Relaxed structures: Fm-3m LaS(100) on P21/m Ir4Si5(001)

6 cells of LaS(100) on 5 of Ir4Si5(001), with [001] along [100]; the film is strained by +2.6% and +0.5% in the plane and −0.4% along its normal. The learned potential PET-MAD placed the film on the substrate, for up to three pairs of terminations. DFT then relaxed up to 6 Å on each side of the interface, with the rest of the substrate held and the rest of the film rigid, and the same atoms of each slab alone.

The interface (40 Ir, 24 La, 24 S and 50 Si atoms), relaxed in r2SCAN+rVV10:
138
Lattice="0 5.8932 0 -18.0573 0 0 0 0 35.84" pbc="T T F"
Si -15.349 0.498 6.697
Si -11.737 0.498 6.697
Si -8.126 0.498 6.697
Si -4.514 0.498 6.697
Si -0.903 0.498 6.697
Ir -17.155 4.96 7.053
Ir -13.544 4.96 7.053
Ir -9.932 4.96 7.053
Ir -6.321 4.96 7.053
Ir -2.71 4.96 7.053
Ir -15.351 2.453 8.119
Ir -11.739 2.453 8.119
Ir -8.128 2.453 8.119
Ir -4.516 2.453 8.119
Ir -0.905 2.453 8.119
Si -17.156 0.923 8.467
Si -13.545 0.923 8.467
Si -9.933 0.923 8.467
Si -6.322 0.923 8.467
Si -2.71 0.923 8.467
Si -17.154 4.141 9.218
Si -13.542 4.141 9.218
Si -9.931 4.141 9.218
Si -6.319 4.141 9.218
Si -2.708 4.141 9.218
Si -15.348 1.442 10.233
Si -11.736 1.442 10.233
Si -8.125 1.442 10.233
Si -4.513 1.442 10.233
Si -0.902 1.442 10.233
Ir -17.155 0.126 10.802
Ir -13.543 0.126 10.802
Ir -9.932 0.126 10.802
Ir -6.32 0.126 10.802
Ir -2.709 0.126 10.802
Ir -15.351 3.705 10.845
Ir -11.739 3.705 10.845
Ir -8.128 3.705 10.845
Ir -4.516 3.705 10.845
Ir -0.905 3.705 10.845
Si -17.154 2.413 11.915
Si -13.543 2.413 11.915
Si -9.931 2.413 11.915
Si -6.32 2.413 11.915
Si -2.709 2.413 11.915
Si -15.361 5.305 12.679
Si -11.714 5.307 12.689
Si -8.113 5.283 12.705
Si -4.528 5.279 12.717
Si -0.92 5.293 12.694
Ir -17.171 0.695 13.564
Ir -13.541 0.694 13.569
Ir -9.906 0.692 13.582
Ir -6.327 0.677 13.633
Ir -2.718 0.678 13.614
Ir -8.102 3.041 13.621
Ir -4.527 3.017 13.602
Ir -0.924 3.043 13.608
Ir -15.359 3.051 13.583
Ir -11.719 3.051 13.589
Si -13.541 4.319 14.447
Si -17.163 4.332 14.476
Si -9.919 4.333 14.501
Si -2.724 4.315 14.519
Si -6.315 4.324 14.566
Si -11.776 1.348 15.237
Si -15.318 1.356 15.226
Si -4.536 1.322 15.32
Si -0.926 1.347 15.288
Si -8.083 1.365 15.343
Ir -17.097 0.089 16.277
Ir -10.002 0.098 16.309
Ir -11.81 3.547 16.346
Ir -4.516 3.521 16.329
Ir -15.295 3.554 16.342
Ir -13.567 5.89 16.323
Ir -2.703 0.015 16.411
Ir -8.117 3.602 16.377
Ir -0.923 3.58 16.367
Ir -6.304 0.044 16.47
Si -17.145 2.362 16.936
Si -13.554 2.214 16.993
Si -9.946 2.372 16.978
Si -2.699 2.284 17.079
Si -6.348 2.341 17.245
Si -8.265 5.519 17.748
Si -0.764 5.514 17.724
Si -4.48 5.241 17.83
Si -15.381 5.417 17.768
Si -11.769 5.399 17.762
La -13.649 4.155 19.715
La -16.838 0.997 19.939
La -4.757 1.339 19.853
La -1.81 4.094 19.907
La -10.573 1.029 19.963
La -7.622 3.968 20.003
S -13.689 1.234 20.37
S -1.778 1.218 20.418
S -16.838 3.946 20.382
S -10.6 3.958 20.406
S -4.72 4.206 20.411
S -7.66 1.121 20.454
S -13.728 4.104 23.037
S -16.747 1.133 23.062
S -10.714 1.128 23.078
S -4.706 1.202 23.081
S -7.705 4.096 23.117
S -1.701 4.122 23.079
La -7.7 1.143 23.242
La -13.729 1.158 23.182
La -1.711 1.175 23.221
La -16.744 4.079 23.187
La -10.718 4.077 23.209
La -4.7 4.153 23.239
La -16.742 1.152 26.107
S -13.735 1.152 26.096
La -10.723 1.152 26.107
S -7.716 1.152 26.096
La -4.704 1.152 26.107
S -1.697 1.152 26.096
S -16.745 4.099 26.096
La -13.732 4.099 26.107
S -10.726 4.099 26.096
La -7.713 4.099 26.107
S -4.707 4.099 26.096
La -1.694 4.099 26.107
La -13.737 1.153 28.883
La -7.718 1.153 28.883
La -1.698 1.153 28.883
La -16.746 4.099 28.883
La -10.727 4.099 28.883
La -4.708 4.099 28.883
S -16.745 1.152 29.126
S -10.726 1.152 29.126
S -4.707 1.152 29.126
S -13.736 4.099 29.126
S -7.717 4.099 29.126
S -1.698 4.099 29.126

The strained slab of Fm-3m LaS(100) alone (24 La and 24 S atoms), relaxed in r2SCAN+rVV10:
48
Lattice="0 5.8932 0 -18.0573 0 0 0 0 22.4" pbc="T T F"
S -13.756 1.153 6.716
S -7.737 1.153 6.715
S -1.718 1.153 6.716
S -16.765 4.1 6.715
S -10.746 4.1 6.715
S -4.727 4.1 6.716
La -16.766 1.153 6.967
La -10.746 1.153 6.967
La -4.728 1.153 6.967
La -13.756 4.1 6.967
La -7.737 4.1 6.967
La -1.718 4.1 6.967
La -13.755 1.152 9.733
La -7.736 1.152 9.733
La -1.716 1.152 9.733
La -16.764 4.099 9.733
La -10.745 4.099 9.733
La -4.727 4.099 9.733
S -16.764 1.152 9.759
S -10.745 1.153 9.759
S -4.726 1.153 9.759
S -13.754 4.099 9.759
S -7.736 4.099 9.76
S -1.716 4.099 9.759
S -13.756 1.151 12.648
S -7.737 1.151 12.648
S -1.718 1.151 12.648
S -16.765 4.098 12.648
S -10.746 4.098 12.648
S -4.727 4.098 12.648
La -16.762 1.151 12.659
La -10.743 1.151 12.659
La -4.724 1.151 12.659
La -13.753 4.098 12.659
La -7.734 4.098 12.659
La -1.714 4.098 12.659
La -13.757 1.152 15.435
La -7.738 1.152 15.435
La -1.719 1.152 15.435
La -16.767 4.098 15.435
La -10.748 4.098 15.435
La -4.729 4.098 15.435
S -16.766 1.151 15.678
S -10.747 1.151 15.678
S -4.728 1.151 15.678
S -13.756 4.098 15.678
S -7.737 4.098 15.678
S -1.718 4.098 15.678

The interface (40 Ir, 24 La, 24 S and 50 Si atoms), relaxed in r2SCAN+rVV10:
138
Lattice="0 5.8932 0 -18.0573 0 0 0 0 35.84" pbc="T T F"
Ir -15.347 2.473 6.866
Ir -11.735 2.473 6.866
Ir -8.124 2.473 6.866
Ir -4.512 2.473 6.866
Ir -0.901 2.473 6.866
Si -17.151 0.921 6.952
Si -13.54 0.921 6.952
Si -9.928 0.921 6.952
Si -6.317 0.921 6.952
Si -2.705 0.921 6.952
Si -17.147 4.216 7.667
Si -13.536 4.216 7.667
Si -9.924 4.216 7.667
Si -6.313 4.216 7.667
Si -2.701 4.216 7.667
Si -15.344 1.401 8.828
Si -11.732 1.401 8.828
Si -8.121 1.401 8.828
Si -4.509 1.401 8.828
Si -0.898 1.401 8.828
Ir -17.151 0.095 9.389
Ir -13.54 0.095 9.389
Ir -9.928 0.095 9.389
Ir -6.316 0.095 9.389
Ir -2.705 0.095 9.389
Ir -15.347 3.705 9.433
Ir -11.735 3.705 9.433
Ir -8.124 3.705 9.433
Ir -4.512 3.705 9.433
Ir -0.901 3.705 9.433
Si -17.151 2.422 10.457
Si -13.54 2.422 10.457
Si -9.928 2.422 10.457
Si -6.316 2.422 10.457
Si -2.705 2.422 10.457
Si -15.348 5.288 11.248
Si -11.736 5.288 11.248
Si -8.125 5.288 11.248
Si -4.513 5.288 11.248
Si -0.902 5.288 11.248
Ir -17.154 0.685 12.15
Ir -13.543 0.685 12.15
Ir -9.931 0.685 12.15
Ir -6.32 0.685 12.15
Ir -2.709 0.685 12.15
Ir -15.349 3.047 12.168
Ir -11.737 3.047 12.168
Ir -8.126 3.047 12.168
Ir -4.514 3.047 12.168
Ir -0.903 3.047 12.168
Si -13.537 4.331 13.025
Si -6.325 4.331 13.025
Si -17.159 4.337 13.061
Si -9.931 4.335 13.071
Si -2.703 4.337 13.062
Si -15.367 1.261 13.829
Si -11.7 1.315 13.831
Si -8.162 1.314 13.831
Si -4.494 1.261 13.829
Si -0.902 1.354 13.851
Ir -13.499 0.016 14.829
Ir -6.361 0.015 14.829
Ir -17.226 0.018 14.912
Ir -9.931 0.038 14.906
Ir -2.635 0.018 14.914
Ir -15.355 3.622 14.893
Ir -4.505 3.622 14.894
Ir -11.691 3.621 14.969
Ir -8.17 3.62 14.967
Ir -0.902 3.59 15.128
Si -13.516 2.311 15.373
Si -6.345 2.311 15.372
Si -17.113 2.269 15.536
Si -2.749 2.268 15.538
Si -9.93 2.26 15.585
Si -4.522 5.349 16.59
Si -15.339 5.35 16.589
Si -11.723 5.404 16.684
Si -8.137 5.401 16.682
Si -0.902 5.538 16.778
Si -15.264 2.933 17.222
Si -4.598 2.931 17.225
Si -0.901 2.582 17.31
Si -11.789 2.766 17.3
Si -8.069 2.767 17.299
Ir -13.705 1.14 17.371
Ir -6.158 1.139 17.369
Ir -9.928 1.02 17.609
Ir -16.944 1.157 17.609
Ir -2.914 1.154 17.613
La -9.924 4.057 19.481
La -16.01 4.109 19.794
La -3.827 4.11 19.789
La -12.882 1.128 19.922
La -6.958 1.128 19.923
La -0.892 1.059 19.958
S -9.921 1.079 20.112
S -16.028 1.088 20.167
S -3.812 1.09 20.162
S -0.89 4.046 20.325
S -12.988 4.092 20.302
S -6.851 4.092 20.3
S -15.938 4.059 22.94
S -9.919 4.063 22.892
S -3.901 4.06 22.938
S -12.943 1.124 22.976
S -6.895 1.125 22.976
S -0.891 1.103 22.981
La -15.965 1.115 23.077
La -9.92 1.116 23.057
La -3.874 1.115 23.076
La -0.891 4.047 23.135
La -12.923 4.071 23.1
La -6.915 4.071 23.099
S -15.941 1.12 25.96
La -12.928 1.12 25.972
S -9.921 1.12 25.96
La -6.909 1.12 25.972
S -3.902 1.12 25.96
La -0.89 1.12 25.972
La -15.938 4.067 25.972
S -12.931 4.067 25.96
La -9.918 4.067 25.972
S -6.912 4.067 25.96
La -3.899 4.067 25.972
S -0.893 4.067 25.96
La -15.942 1.121 28.747
La -9.923 1.121 28.747
La -3.904 1.121 28.747
La -12.933 4.067 28.747
La -6.913 4.067 28.747
La -0.894 4.067 28.747
S -12.932 1.12 28.991
S -6.913 1.12 28.991
S -0.893 1.12 28.991
S -15.941 4.067 28.991
S -9.922 4.067 28.991
S -3.903 4.067 28.991

The interface (40 Ir, 24 La, 24 S and 50 Si atoms), relaxed in r2SCAN+rVV10:
138
Lattice="0 5.8932 0 -18.0573 0 0 0 0 35.84" pbc="T T F"
Si -17.156 4.235 6.664
Si -13.545 4.235 6.664
Si -9.933 4.235 6.664
Si -6.322 4.235 6.664
Si -2.71 4.235 6.664
Si -15.35 1.398 7.548
Si -11.739 1.398 7.548
Si -8.127 1.398 7.548
Si -4.516 1.398 7.548
Si -0.904 1.398 7.548
Ir -15.349 3.676 8.133
Ir -11.738 3.676 8.133
Ir -8.126 3.676 8.133
Ir -4.515 3.676 8.133
Ir -0.903 3.676 8.133
Ir -17.158 0.121 8.199
Ir -13.546 0.121 8.199
Ir -9.935 0.121 8.199
Ir -6.324 0.121 8.199
Ir -2.712 0.121 8.199
Si -17.154 2.403 9.22
Si -13.543 2.403 9.22
Si -9.931 2.403 9.22
Si -6.32 2.403 9.22
Si -2.708 2.403 9.22
Si -15.349 5.306 10.003
Si -11.738 5.306 10.003
Si -8.126 5.306 10.003
Si -4.515 5.306 10.003
Si -0.903 5.306 10.003
Ir -17.157 0.7 10.938
Ir -13.545 0.7 10.938
Ir -9.934 0.7 10.938
Ir -6.322 0.7 10.938
Ir -2.711 0.7 10.938
Ir -15.349 3.052 10.915
Ir -11.738 3.052 10.915
Ir -8.126 3.052 10.915
Ir -4.515 3.052 10.915
Ir -0.903 3.052 10.915
Si -17.154 4.336 11.823
Si -13.543 4.336 11.823
Si -9.931 4.336 11.823
Si -6.32 4.336 11.823
Si -2.709 4.336 11.823
Si -15.349 1.319 12.588
Si -11.737 1.319 12.588
Si -8.126 1.319 12.588
Si -4.514 1.319 12.588
Si -0.903 1.319 12.588
Ir -9.902 0.011 13.679
Ir -6.319 0.007 13.7
Ir -2.741 0.011 13.68
Ir -15.349 3.562 13.699
Ir -11.745 3.563 13.739
Ir -0.898 3.563 13.736
Ir -17.115 5.887 13.651
Ir -13.583 5.887 13.651
Ir -8.117 3.572 13.759
Ir -4.524 3.573 13.757
Si -17.14 2.238 14.27
Si -13.559 2.237 14.272
Si -6.32 2.249 14.346
Si -9.927 2.27 14.295
Si -2.716 2.27 14.294
Si -11.722 5.545 15.18
Si -0.922 5.546 15.177
Si -15.35 5.367 15.329
Si -8.117 5.476 15.322
Si -4.522 5.468 15.329
Si -15.352 2.732 15.998
Si -11.81 2.696 16.034
Si -0.834 2.7 16.03
Si -8.166 2.787 16.099
Si -4.474 2.797 16.098
Ir -17.132 1.105 16.36
Ir -13.571 1.104 16.362
Ir -9.943 1.26 16.412
Ir -2.702 1.266 16.413
Ir -6.315 1.245 16.491
Ir -12.259 4.691 17.286
Ir -0.382 4.697 17.282
Ir -15.355 4.568 17.511
Ir -8.112 4.689 17.512
Ir -4.529 4.691 17.523
Si -10.201 3.568 17.725
Si -2.439 3.563 17.727
Si -6.321 3.177 17.815
Si -17.064 2.916 17.877
Si -13.649 2.914 17.877
La -9.235 1.904 19.82
La -3.484 1.907 19.784
La -15.376 1.795 20.015
La -0.434 4.743 20.074
La -12.288 4.752 20.081
La -6.365 4.941 20.264
S -12.222 1.789 20.53
S -0.492 1.781 20.526
S -15.382 4.805 20.46
S -9.292 4.917 20.539
S -3.446 4.92 20.512
S -6.359 1.981 20.586
S -15.39 1.851 23.167
S -9.355 1.9 23.218
S -3.37 1.901 23.215
S -12.376 4.796 23.214
S -0.351 4.794 23.211
La -0.368 1.85 23.332
La -12.357 1.852 23.337
La -15.392 4.801 23.323
S -6.363 4.876 23.263
La -6.362 1.928 23.401
La -9.359 4.845 23.361
La -3.369 4.846 23.351
La -15.39 1.875 26.242
S -12.384 1.875 26.23
La -9.371 1.875 26.242
S -6.365 1.875 26.23
La -3.352 1.875 26.242
S -0.346 1.875 26.23
S -15.394 4.822 26.23
La -12.381 4.822 26.242
S -9.374 4.822 26.23
La -6.362 4.822 26.242
S -3.355 4.822 26.23
La -0.343 4.822 26.242
La -12.385 1.876 29.017
La -6.366 1.876 29.017
La -0.347 1.876 29.017
La -15.395 4.822 29.017
La -9.376 4.822 29.017
La -3.357 4.822 29.017
S -15.394 1.875 29.261
S -9.375 1.875 29.261
S -3.356 1.875 29.261
S -12.385 4.822 29.261
S -6.366 4.822 29.261
S -0.347 4.822 29.261
